Relaxed surfaces of NiIr3 (I4/mmm)

Miller indices refer to the conventional cell with roughly a = 3.8 Å, c = 7.6 Å. A slab's termination, or an adsorbate's site, needn't be the most stable one. Unless it was free, the lattice is the bulk crystal's, which may come from another functional.

A (112) slab (12 Ir and 4 Ni atoms, net moment 5.3 μB), relaxed in r2SCAN:
16
Lattice="4.6255 0 0 0 5.3297 0 0 0 20.8544" pbc="T T F"
Ir 3.839 1.349 7.193
Ni 1.502 2.665 7.176
Ir 3.839 3.981 7.193
Ir 1.492 0 7.263
Ir 2.315 1.341 9.348
Ir 0.01 2.665 9.343
Ir 2.315 3.988 9.348
Ni 4.61 0 9.359
Ir 3.08 0 11.511
Ir 0.775 1.323 11.507
Ni 3.106 2.665 11.496
Ir 0.775 4.006 11.507
Ir 1.598 2.665 13.592
Ni 1.589 0 13.678
Ir 3.877 1.316 13.662
Ir 3.877 4.014 13.662

A (112) slab with H2O added as an adsorbate (2 H, 24 Ir, 8 Ni and 1 O atoms, net moment 10.7 μB), relaxed in r2SCAN with the first 16 atoms held:
35
Lattice="4.6255 5.3297 0 -4.6255 5.3297 0 0 0 20.8544" pbc="T T F"
Ir -0.787 1.349 5.943
Ni 1.502 2.665 5.926
Ir -0.787 3.981 5.943
Ir -0.787 6.679 5.943
Ni 1.502 7.995 5.926
Ir -0.787 9.31 5.943
Ir -3.133 5.33 6.013
Ir 1.492 5.33 6.013
Ir 0.01 2.665 8.093
Ir -2.311 3.988 8.098
Ir 2.315 3.988 8.098
Ni -0.016 5.33 8.109
Ni 4.61 5.33 8.109
Ir -2.311 6.671 8.098
Ir 2.315 6.671 8.098
Ir 0.01 7.995 8.093
Ni -1.516 2.665 10.243
Ir 0.776 6.65 10.248
Ir 0.783 1.334 10.268
Ir 0.784 3.995 10.269
Ir -1.545 5.331 10.256
Ir 3.081 5.326 10.257
Ni -1.528 7.995 10.267
Ir 0.774 9.338 10.25
Ir 1.591 7.995 12.342
Ir -0.781 1.317 12.41
Ir 1.566 2.67 12.398
Ir -0.778 4.02 12.409
Ni -3.049 5.321 12.409
Ni 1.58 5.337 12.424
Ir -0.728 6.64 12.399
Ir -0.734 9.349 12.401
O 1.689 2.577 14.7
H -2.074 7.485 14.83
H 1.032 1.893 14.893

A (112) slab with H2O added as an adsorbate (2 H, 24 Ir, 8 Ni and 1 O atoms, net moment 10.8 μB), relaxed in r2SCAN with the first 16 atoms held:
35
Lattice="4.6255 5.3297 0 -4.6255 5.3297 0 0 0 20.8544" pbc="T T F"
Ir -0.787 1.349 5.943
Ni 1.502 2.665 5.926
Ir -0.787 3.981 5.943
Ir -0.787 6.679 5.943
Ni 1.502 7.995 5.926
Ir -0.787 9.31 5.943
Ir -3.133 5.33 6.013
Ir 1.492 5.33 6.013
Ir 0.01 2.665 8.093
Ir -2.311 3.988 8.098
Ir 2.315 3.988 8.098
Ni -0.016 5.33 8.109
Ni 4.61 5.33 8.109
Ir -2.311 6.671 8.098
Ir 2.315 6.671 8.098
Ir 0.01 7.995 8.093
Ni -1.517 2.67 10.234
Ni -1.517 7.989 10.234
Ir 0.781 1.317 10.27
Ir 0.776 4.006 10.253
Ir -1.546 5.33 10.266
Ir 3.083 5.33 10.253
Ir 0.776 6.653 10.253
Ir 0.781 9.343 10.27
Ir 1.608 2.68 12.342
Ir 1.608 7.98 12.342
Ir -0.763 1.319 12.401
Ir -0.733 4.004 12.402
Ni 1.592 5.33 12.427
Ir -0.733 6.656 12.402
Ir -0.763 9.34 12.401
Ni -3.017 5.33 12.591
O -3.129 5.33 14.717
H -3.703 4.562 14.859
H -3.703 6.097 14.859

A (112) slab with NH3 added as an adsorbate (3 H, 24 Ir, 1 N and 8 Ni atoms, net moment 10.7 μB), relaxed in r2SCAN with the first 16 atoms held:
36
Lattice="4.6255 5.3297 0 -4.6255 5.3297 0 0 0 20.8544" pbc="T T F"
Ir -0.787 1.349 5.943
Ni 1.502 2.665 5.926
Ir -0.787 3.981 5.943
Ir -0.787 6.679 5.943
Ni 1.502 7.995 5.926
Ir -0.787 9.31 5.943
Ir -3.133 5.33 6.013
Ir 1.492 5.33 6.013
Ir 0.01 2.665 8.093
Ir -2.311 3.988 8.098
Ir 2.315 3.988 8.098
Ni -0.016 5.33 8.109
Ni 4.61 5.33 8.109
Ir -2.311 6.671 8.098
Ir 2.315 6.671 8.098
Ir 0.01 7.995 8.093
Ni -1.513 2.666 10.242
Ir 0.775 6.651 10.249
Ir 0.775 9.34 10.25
Ir 0.787 1.341 10.269
Ir 0.787 3.991 10.269
Ir -1.544 5.333 10.257
Ir 3.082 5.327 10.257
Ni -1.53 7.995 10.275
Ir 1.595 7.996 12.342
Ir -0.782 1.317 12.409
Ir 1.572 2.666 12.434
Ir -0.781 4.014 12.41
Ni -3.044 5.322 12.41
Ni 1.582 5.341 12.407
Ir -0.721 6.637 12.398
Ir -0.721 9.354 12.399
N 1.673 2.668 14.601
H -1.987 7.961 14.914
H 1.171 1.862 14.953
H 1.236 3.513 14.952

A (112) slab (12 Ir and 4 Ni atoms, net moment 2.7 μB), relaxed in RPBE:
16
Lattice="4.6855 0 0 0 5.3813 0 0 0 20.9283" pbc="T T F"
Ni 4.661 0 7.185
Ir 2.342 1.333 7.194
Ir 2.342 4.048 7.194
Ir 4.66 2.691 7.255
Ir 3.156 0 9.372
Ir 0.801 1.334 9.369
Ni 3.119 2.691 9.397
Ir 0.801 4.047 9.369
Ni 1.617 0 11.531
Ir 3.935 1.356 11.559
Ir 1.58 2.691 11.556
Ir 3.935 4.025 11.559
Ir 0.075 0 13.674
Ir 2.393 1.358 13.734
Ni 0.074 2.691 13.743
Ir 2.393 4.023 13.734

A (112) slab with H added as an adsorbate (1 H, 24 Ir and 8 Ni atoms, net moment 5.9 μB), relaxed in RPBE with the first 16 atoms held:
33
Lattice="4.6855 5.3813 0 -4.6855 5.3813 0 0 0 20.9283" pbc="T T F"
Ir -2.343 4.048 5.944
Ir 2.342 4.048 5.944
Ni -0.024 5.381 5.935
Ni 4.661 5.381 5.935
Ir -2.343 6.714 5.944
Ir 2.342 6.714 5.944
Ir -0.025 2.691 6.005
Ir -0.025 8.072 6.005
Ir 0.801 1.334 8.119
Ni -1.567 2.691 8.147
Ir 0.801 4.047 8.119
Ir -1.53 5.381 8.122
Ir 3.156 5.381 8.122
Ir 0.801 6.716 8.119
Ni -1.567 8.072 8.147
Ir 0.801 9.428 8.119
Ir -0.746 1.357 10.307
Ir 1.588 2.691 10.322
Ir -0.746 4.026 10.307
Ni -3.068 5.386 10.272
Ni 1.617 5.378 10.272
Ir -0.746 6.738 10.309
Ir 1.58 8.073 10.306
Ir -0.746 9.407 10.309
Ir -4.607 5.39 12.42
Ir 0.079 5.375 12.42
Ni 0.048 2.692 12.494
Ir -2.291 4.031 12.472
Ir 2.378 4.063 12.517
Ir -2.307 6.702 12.518
Ir 2.395 6.735 12.473
Ni 0.096 8.073 12.486
H -1.981 8.072 13.619

A (112) slab with H added as an adsorbate (1 H, 24 Ir and 8 Ni atoms, net moment 5.9 μB), relaxed in RPBE with the first 16 atoms held:
33
Lattice="4.6855 5.3813 0 -4.6855 5.3813 0 0 0 20.9283" pbc="T T F"
Ir -2.343 4.048 5.944
Ir 2.342 4.048 5.944
Ni -0.024 5.381 5.935
Ni 4.661 5.381 5.935
Ir -2.343 6.714 5.944
Ir 2.342 6.714 5.944
Ir -0.025 2.691 6.005
Ir -0.025 8.072 6.005
Ir 0.801 1.334 8.119
Ni -1.567 2.691 8.147
Ir 0.801 4.047 8.119
Ir -1.53 5.381 8.122
Ir 3.156 5.381 8.122
Ir 0.801 6.716 8.119
Ni -1.567 8.072 8.147
Ir 0.801 9.428 8.119
Ir -0.747 1.345 10.307
Ir 1.576 2.695 10.31
Ir -0.761 4.022 10.315
Ni -3.079 5.381 10.292
Ni 1.617 5.381 10.277
Ir -0.761 6.74 10.316
Ir 1.576 8.068 10.311
Ir -0.747 9.418 10.306
Ir 0.075 5.382 12.425
Ni 0.073 2.689 12.503
Ir -2.281 4.019 12.48
Ir 2.371 4.022 12.476
Ir -4.6 5.381 12.498
Ir -2.282 6.744 12.48
Ir 2.372 6.741 12.475
Ni 0.073 8.073 12.502
H -4.643 5.376 14.099

A (112) slab with H added as an adsorbate (1 H, 24 Ir and 8 Ni atoms, net moment 6 μB), relaxed in RPBE with the first 16 atoms held:
33
Lattice="4.6855 5.3813 0 -4.6855 5.3813 0 0 0 20.9283" pbc="T T F"
Ir -2.343 4.048 5.944
Ir 2.342 4.048 5.944
Ni -0.024 5.381 5.935
Ni 4.661 5.381 5.935
Ir -2.343 6.714 5.944
Ir 2.342 6.714 5.944
Ir -0.025 2.691 6.005
Ir -0.025 8.072 6.005
Ir 0.801 1.334 8.119
Ni -1.567 2.691 8.147
Ir 0.801 4.047 8.119
Ir -1.53 5.381 8.122
Ir 3.156 5.381 8.122
Ir 0.801 6.716 8.119
Ni -1.567 8.072 8.147
Ir 0.801 9.428 8.119
Ir -0.75 1.356 10.315
Ir 1.577 2.692 10.313
Ir -0.751 4.023 10.313
Ni -3.074 5.389 10.285
Ni 1.612 5.385 10.273
Ir -0.761 6.739 10.306
Ir 1.577 8.076 10.304
Ir -0.753 9.411 10.303
Ir 0.073 5.387 12.422
Ni 0.056 2.724 12.513
Ir -2.296 4.021 12.478
Ir 2.399 4.055 12.47
Ir -4.631 5.363 12.453
Ir -2.258 6.745 12.523
Ir 2.36 6.751 12.48
Ni 0.063 8.075 12.494
H 0.825 1.336 13.452

A (112) slab with O added as an adsorbate (24 Ir, 8 Ni and 1 O atoms, net moment 4.6 μB), relaxed in RPBE with the first 16 atoms held:
33
Lattice="4.6855 5.3813 0 -4.6855 5.3813 0 0 0 20.9283" pbc="T T F"
Ir -2.343 4.048 5.944
Ir 2.342 4.048 5.944
Ni -0.024 5.381 5.935
Ni 4.661 5.381 5.935
Ir -2.343 6.714 5.944
Ir 2.342 6.714 5.944
Ir -0.025 2.691 6.005
Ir -0.025 8.072 6.005
Ir 0.801 1.334 8.119
Ni -1.567 2.691 8.147
Ir 0.801 4.047 8.119
Ir -1.53 5.381 8.122
Ir 3.156 5.381 8.122
Ir 0.801 6.716 8.119
Ni -1.567 8.072 8.147
Ir 0.801 9.428 8.119
Ir -0.748 1.359 10.299
Ir 1.594 2.691 10.297
Ir -0.748 4.022 10.299
Ni -3.057 5.398 10.289
Ni 1.628 5.364 10.289
Ir -0.747 6.733 10.299
Ir 1.568 8.072 10.322
Ir -0.747 9.411 10.299
Ir 0.125 5.317 12.411
Ir -4.561 5.446 12.411
Ni 0.024 2.691 12.488
Ir -2.281 4.039 12.467
Ir 2.409 4.066 12.546
Ir -2.277 6.696 12.546
Ir 2.404 6.724 12.467
Ni 0.087 8.072 12.554
O -1.431 8.072 13.749

A (112) slab with O added as an adsorbate (24 Ir, 8 Ni and 1 O atoms, net moment 5.9 μB), relaxed in RPBE with the first 16 atoms held:
33
Lattice="4.6855 5.3813 0 -4.6855 5.3813 0 0 0 20.9283" pbc="T T F"
Ir -2.343 4.048 5.944
Ir 2.342 4.048 5.944
Ni -0.024 5.381 5.935
Ni 4.661 5.381 5.935
Ir -2.343 6.714 5.944
Ir 2.342 6.714 5.944
Ir -0.025 2.691 6.005
Ir -0.025 8.072 6.005
Ir 0.801 1.334 8.119
Ni -1.567 2.691 8.147
Ir 0.801 4.047 8.119
Ir -1.53 5.381 8.122
Ir 3.156 5.381 8.122
Ir 0.801 6.716 8.119
Ni -1.567 8.072 8.147
Ir 0.801 9.428 8.119
Ir -0.758 1.346 10.327
Ir 1.59 2.692 10.305
Ir -0.737 4.037 10.31
Ni -3.076 5.381 10.261
Ni 1.608 5.381 10.254
Ir -0.737 6.726 10.31
Ir 1.59 8.071 10.305
Ir -0.758 9.417 10.327
Ir -4.556 5.381 12.418
Ni 0.05 2.65 12.485
Ir -2.288 4.026 12.48
Ir 2.41 3.974 12.548
Ir 0.036 5.381 12.48
Ir -2.288 6.737 12.48
Ir 2.41 6.789 12.548
Ni 0.05 8.112 12.485
O 1.605 5.382 13.784

A (112) slab with CO added as an adsorbate (1 C, 24 Ir, 8 Ni and 1 O atoms, net moment 5.9 μB), relaxed in RPBE with the first 16 atoms held:
34
Lattice="4.6855 5.3813 0 -4.6855 5.3813 0 0 0 20.9283" pbc="T T F"
Ir -2.343 4.048 5.944
Ir 2.342 4.048 5.944
Ni -0.024 5.381 5.935
Ni 4.661 5.381 5.935
Ir -2.343 6.714 5.944
Ir 2.342 6.714 5.944
Ir -0.025 2.691 6.005
Ir -0.025 8.072 6.005
Ir 0.801 1.334 8.119
Ni -1.567 2.691 8.147
Ir 0.801 4.047 8.119
Ir -1.53 5.381 8.122
Ir 3.156 5.381 8.122
Ir 0.801 6.716 8.119
Ni -1.567 8.072 8.147
Ir 0.801 9.428 8.119
Ir -0.765 1.362 10.304
Ir 1.576 2.69 10.307
Ir -0.745 4.044 10.313
Ni -3.065 5.381 10.271
Ni 1.59 5.381 10.294
Ir -0.744 6.718 10.314
Ir 1.576 8.073 10.307
Ir -0.765 9.401 10.304
Ir -4.617 5.382 12.413
Ni 0.063 2.68 12.492
Ir -2.336 4.019 12.474
Ir 2.42 4.017 12.47
Ir -2.336 6.744 12.474
Ir 2.42 6.746 12.47
Ni 0.063 8.084 12.492
Ir 0.049 5.382 12.645
C 0.126 5.385 14.501
O 0.148 5.388 15.663

A (112) slab with CO added as an adsorbate (1 C, 24 Ir, 8 Ni and 1 O atoms, net moment 5.6 μB), relaxed in RPBE with the first 16 atoms held:
34
Lattice="4.6855 5.3813 0 -4.6855 5.3813 0 0 0 20.9283" pbc="T T F"
Ir -2.343 4.048 5.944
Ir 2.342 4.048 5.944
Ni -0.024 5.381 5.935
Ni 4.661 5.381 5.935
Ir -2.343 6.714 5.944
Ir 2.342 6.714 5.944
Ir -0.025 2.691 6.005
Ir -0.025 8.072 6.005
Ir 0.801 1.334 8.119
Ni -1.567 2.691 8.147
Ir 0.801 4.047 8.119
Ir -1.53 5.381 8.122
Ir 3.156 5.381 8.122
Ir 0.801 6.716 8.119
Ni -1.567 8.072 8.147
Ir 0.801 9.428 8.119
Ir -0.741 1.356 10.308
Ir 1.594 2.691 10.315
Ir -0.741 4.026 10.308
Ni -3.069 5.385 10.273
Ni 1.616 5.378 10.273
Ir -0.747 6.742 10.305
Ir 1.59 8.072 10.298
Ir -0.747 9.402 10.305
Ir -4.606 5.387 12.416
Ir 0.08 5.376 12.416
Ni 0.025 2.691 12.483
Ir -2.291 4.036 12.47
Ir 2.394 6.727 12.47
Ni 0.109 8.072 12.472
Ir 2.384 4.064 12.586
Ir -2.301 6.699 12.586
C -2.201 8.071 14.075
O -2.159 8.073 15.263

A (112) slab with O added as an adsorbate (24 Ir, 8 Ni and 1 O atoms, net moment 9.9 μB), relaxed in r2SCAN with the first 16 atoms held:
33
Lattice="4.6255 5.3297 0 -4.6255 5.3297 0 0 0 20.8544" pbc="T T F"
Ir -0.787 1.349 5.943
Ni 1.502 2.665 5.926
Ir -0.787 3.981 5.943
Ir -0.787 6.679 5.943
Ni 1.502 7.995 5.926
Ir -0.787 9.31 5.943
Ir -3.133 5.33 6.013
Ir 1.492 5.33 6.013
Ir 0.01 2.665 8.093
Ir -2.311 3.988 8.098
Ir 2.315 3.988 8.098
Ni -0.016 5.33 8.109
Ni 4.61 5.33 8.109
Ir -2.311 6.671 8.098
Ir 2.315 6.671 8.098
Ir 0.01 7.995 8.093
Ir 0.777 1.327 10.247
Ir 3.091 5.33 10.248
Ir 0.777 9.332 10.247
Ni -1.509 2.652 10.252
Ir 0.779 4.008 10.252
Ir -1.553 5.33 10.267
Ir 0.779 6.652 10.252
Ni -1.509 8.007 10.252
Ir 1.639 2.717 12.336
Ir 1.639 7.942 12.336
Ir -0.739 4.001 12.395
Ni 1.54 5.33 12.426
Ir -0.739 6.658 12.395
Ir -0.742 1.361 12.461
Ni -3.016 5.33 12.472
Ir -0.743 9.299 12.461
O -4.495 5.33 13.627

A (112) slab with O added as an adsorbate (24 Ir, 8 Ni and 1 O atoms, net moment 10.8 μB), relaxed in r2SCAN with the first 16 atoms held:
33
Lattice="4.6255 5.3297 0 -4.6255 5.3297 0 0 0 20.8544" pbc="T T F"
Ir -0.787 1.349 5.943
Ni 1.502 2.665 5.926
Ir -0.787 3.981 5.943
Ir -0.787 6.679 5.943
Ni 1.502 7.995 5.926
Ir -0.787 9.31 5.943
Ir -3.133 5.33 6.013
Ir 1.492 5.33 6.013
Ir 0.01 2.665 8.093
Ir -2.311 3.988 8.098
Ir 2.315 3.988 8.098
Ni -0.016 5.33 8.109
Ni 4.61 5.33 8.109
Ir -2.311 6.671 8.098
Ir 2.315 6.671 8.098
Ir 0.01 7.995 8.093
Ni -1.522 2.664 10.233
Ni -1.525 7.994 10.215
Ir 0.789 1.335 10.253
Ir 0.789 3.994 10.253
Ir -1.536 5.336 10.261
Ir 3.089 5.323 10.262
Ir 0.771 6.665 10.275
Ir 0.771 9.323 10.275
Ir 1.649 7.994 12.344
Ir -0.738 1.318 12.403
Ir 1.56 2.664 12.399
Ir -0.738 4.011 12.402
Ni -3.054 5.292 12.421
Ni 1.571 5.366 12.421
Ir -0.73 6.596 12.473
Ir -0.73 9.392 12.473
O -1.514 7.994 13.687

A (112) slab with CO added as an adsorbate (1 C, 24 Ir, 8 Ni and 1 O atoms, net moment 10.6 μB), relaxed in r2SCAN with the first 16 atoms held:
34
Lattice="4.6255 5.3297 0 -4.6255 5.3297 0 0 0 20.8544" pbc="T T F"
Ir -0.787 1.349 5.943
Ni 1.502 2.665 5.926
Ir -0.787 3.981 5.943
Ir -0.787 6.679 5.943
Ni 1.502 7.995 5.926
Ir -0.787 9.31 5.943
Ir -3.133 5.33 6.013
Ir 1.492 5.33 6.013
Ir 0.01 2.665 8.093
Ir -2.311 3.988 8.098
Ir 2.315 3.988 8.098
Ni -0.016 5.33 8.109
Ni 4.61 5.33 8.109
Ir -2.311 6.671 8.098
Ir 2.315 6.671 8.098
Ir 0.01 7.995 8.093
Ni -1.511 2.665 10.239
Ir 0.779 1.341 10.255
Ir 0.78 3.988 10.256
Ir -1.552 5.334 10.265
Ir 3.074 5.325 10.264
Ir 0.764 6.65 10.253
Ni -1.544 7.994 10.258
Ir 0.764 9.339 10.253
Ir 1.591 7.994 12.338
Ir -0.786 1.312 12.4
Ir -0.785 4.017 12.4
Ni -3.046 5.321 12.429
Ni 1.58 5.338 12.428
Ir -0.717 6.639 12.4
Ir -0.718 9.35 12.4
Ir 1.575 2.664 12.55
C 1.638 2.664 14.392
O 1.652 2.66 15.541

A (112) slab with CO added as an adsorbate (1 C, 24 Ir, 8 Ni and 1 O atoms, net moment 10.4 μB), relaxed in r2SCAN with the first 16 atoms held:
34
Lattice="4.6255 5.3297 0 -4.6255 5.3297 0 0 0 20.8544" pbc="T T F"
Ir -0.787 1.349 5.943
Ni 1.502 2.665 5.926
Ir -0.787 3.981 5.943
Ir -0.787 6.679 5.943
Ni 1.502 7.995 5.926
Ir -0.787 9.31 5.943
Ir -3.133 5.33 6.013
Ir 1.492 5.33 6.013
Ir 0.01 2.665 8.093
Ir -2.311 3.988 8.098
Ir 2.315 3.988 8.098
Ni -0.016 5.33 8.109
Ni 4.61 5.33 8.109
Ir -2.311 6.671 8.098
Ir 2.315 6.671 8.098
Ir 0.01 7.995 8.093
Ni -1.518 2.665 10.229
Ni -1.518 7.995 10.229
Ir 0.78 1.319 10.253
Ir 0.787 4.004 10.256
Ir -1.535 5.33 10.252
Ir 3.094 5.33 10.265
Ir 0.787 6.655 10.256
Ir 0.78 9.341 10.253
Ir 1.603 2.67 12.342
Ir 1.603 7.989 12.341
Ir -0.744 4.004 12.398
Ni -2.992 5.33 12.409
Ni 1.545 5.33 12.417
Ir -0.744 6.656 12.398
Ir -0.755 1.361 12.5
Ir -0.755 9.298 12.5
C 4.051 5.33 13.966
O 4.154 5.328 15.138
